Relaxed crystal structures

Mg2CdO3 (P-3m1), relaxed in PBEsol:
{"group": "P-3m1", "cell": {"a": 3.083, "c": 7.694}, "sites": [["Mg", "2d", "1/3", "2/3", 0.3434], ["Cd", "1a", 0, 0, 0], ["O", "1b", 0, 0, 0.5], ["O", "2d", "1/3", "2/3", 0.806]]}
